Relaxed structures: ZrC on ZnS(110)

The contact is strained to fit the semiconductor's face, in one or more orientations, and the learned potential PET-MAD chose the terminations. DFT then relaxed each cell, with the semiconductor's middle held.

A periodic cell with two interfaces (C26S44Zn42Zr32), relaxed in r2SCAN:
144
Lattice="3.8099 5.388 0 -7.6198 5.388 0 -5.0176 -0.1367 41.0009" pbc="T T T"
Zn -1.905 2.694 0
Zn 1.905 2.694 0
S -3.81 4.041 0
S 0 4.041 0
Zn -1.905 8.082 0
S -3.81 9.429 0
S -1.905 1.347 1.905
Zn -7.62 5.388 1.905
Zn -3.81 5.388 1.905
Zn 0 5.388 1.905
S -5.715 6.735 1.905
S -1.905 6.735 1.905
Zn -1.905 2.694 3.81
S -3.81 4.041 3.81
S 0 4.041 3.81
Zn -5.715 8.082 3.81
Zn -1.905 8.082 3.81
S -3.81 9.429 3.81
S -1.907 1.344 5.729
Zn -7.619 5.409 5.702
Zn -3.79 5.382 5.684
Zn -0.007 5.385 5.724
S -5.695 6.736 5.694
S -1.908 6.753 5.741
Zn -5.708 8.2 7.504
S -3.75 3.941 7.558
S -0.031 4.04 7.634
Zn -1.94 8.157 7.623
S -3.804 9.503 7.646
Zn -1.829 2.529 7.76
Zn -3.781 5.637 9.001
S -5.704 6.766 9.327
Zn 0.07 5.41 9.518
S -1.891 6.76 9.514
Zn -7.66 5.404 9.644
S -1.897 1.351 9.721
Zn -4.952 7.408 11.372
S -6.84 4.291 11.529
S -0.535 4.454 11.571
Zn -2.238 7.343 11.722
Zn -6.327 9.056 12.692
S -3.951 4.41 13.227
S -7.966 6.918 13.213
Zr -5.918 5.733 13.717
Zr -0.304 5.858 13.737
C -2.05 7.093 13.713
Zr -3.884 8.374 13.747
Zr -2.029 3.126 13.768
C -3.005 1.741 15.229
C -6.833 4.431 15.226
C -1.109 4.423 15.227
C -4.95 7.094 15.245
Zr -4.942 3.05 15.398
Zr -3.021 5.796 15.41
Zr -8.76 5.765 15.456
Zr -6.826 8.424 15.479
C -3.982 4.414 16.984
Zr -5.876 5.743 17.04
C -7.809 7.09 16.962
C -2.072 7.107 16.997
Zr -3.982 8.447 17.039
C -5.9 9.788 16.981
Zr -2.092 3.075 17.056
Zr -0.17 5.763 17.056
C -3.032 1.716 18.678
Zr -4.937 3.056 18.691
C -6.841 4.409 18.663
C -1.127 4.41 18.674
Zr -8.754 5.752 18.703
Zr -3.027 5.754 18.69
C -4.939 7.1 18.656
Zr -6.846 8.452 18.703
Zr -2.083 3.061 20.343
Zr -5.891 5.753 20.312
Zr -0.172 5.76 20.347
Zr -3.983 8.453 20.32
C -3.98 4.408 20.364
C -7.796 7.107 20.364
C -2.08 7.097 20.356
C -5.896 9.795 20.36
Zr -4.946 3.06 22.001
C -6.85 4.407 21.998
Zr -3.018 5.741 21.974
Zr -8.744 5.756 22
C -4.933 7.11 22.009
Zr -6.862 8.464 21.976
C -3.032 1.711 22.078
C -1.131 4.406 22.074
Zr -5.857 5.784 23.538
Zr -2.091 3.076 23.643
Zr -0.172 5.748 23.643
Zr -4.033 8.409 23.559
C -4.012 4.381 23.782
C -7.787 7.082 23.806
C -2.089 7.117 23.791
C -5.873 9.808 23.783
C -4.933 7.093 25.22
Zr -5.045 3.078 25.307
Zr -8.668 5.719 25.344
Zr -3.169 5.835 25.297
Zr -6.726 8.348 25.311
S -3.044 1.712 25.741
S -1.115 4.407 25.752
Zn -5.877 5.64 26.388
Zn -4.105 8.598 26.545
S -7.479 6.841 27.458
S -2.388 7.267 27.451
Zn -4.162 4.594 27.821
S -8.844 3.865 29.399
S -1.253 4.014 29.455
Zn -6.991 8.02 29.508
Zn -6.903 2.668 29.594
S -4.909 3.922 29.853
Zn -2.946 2.792 30.181
Zn -8.766 5.105 31.344
Zn -1.226 5.22 31.41
S -6.962 6.608 31.417
S -3.057 6.666 31.477
S -3.067 1.079 31.589
Zn -4.995 5.42 31.613
Zn -6.939 7.934 33.34
Zn -3.104 2.536 33.444
Zn -6.892 2.595 33.397
S -8.824 3.882 33.361
S -4.985 3.935 33.427
S -8.838 9.291 33.372
Zn -8.816 5.232 35.259
Zn -1.214 5.24 35.276
Zn -5.013 5.279 35.313
S -10.73 6.573 35.319
S -6.928 6.606 35.275
S -3.099 6.61 35.29
Zn -6.923 2.557 37.191
Zn -3.113 2.557 37.191
S -8.828 3.904 37.191
S -5.018 3.904 37.191
Zn -6.923 7.945 37.191
S -8.828 9.292 37.191
Zn -8.828 5.251 39.096
Zn -5.018 5.251 39.096
Zn -1.208 5.251 39.096
S -10.732 6.598 39.096
S -6.923 6.598 39.096
S -3.113 6.598 39.096
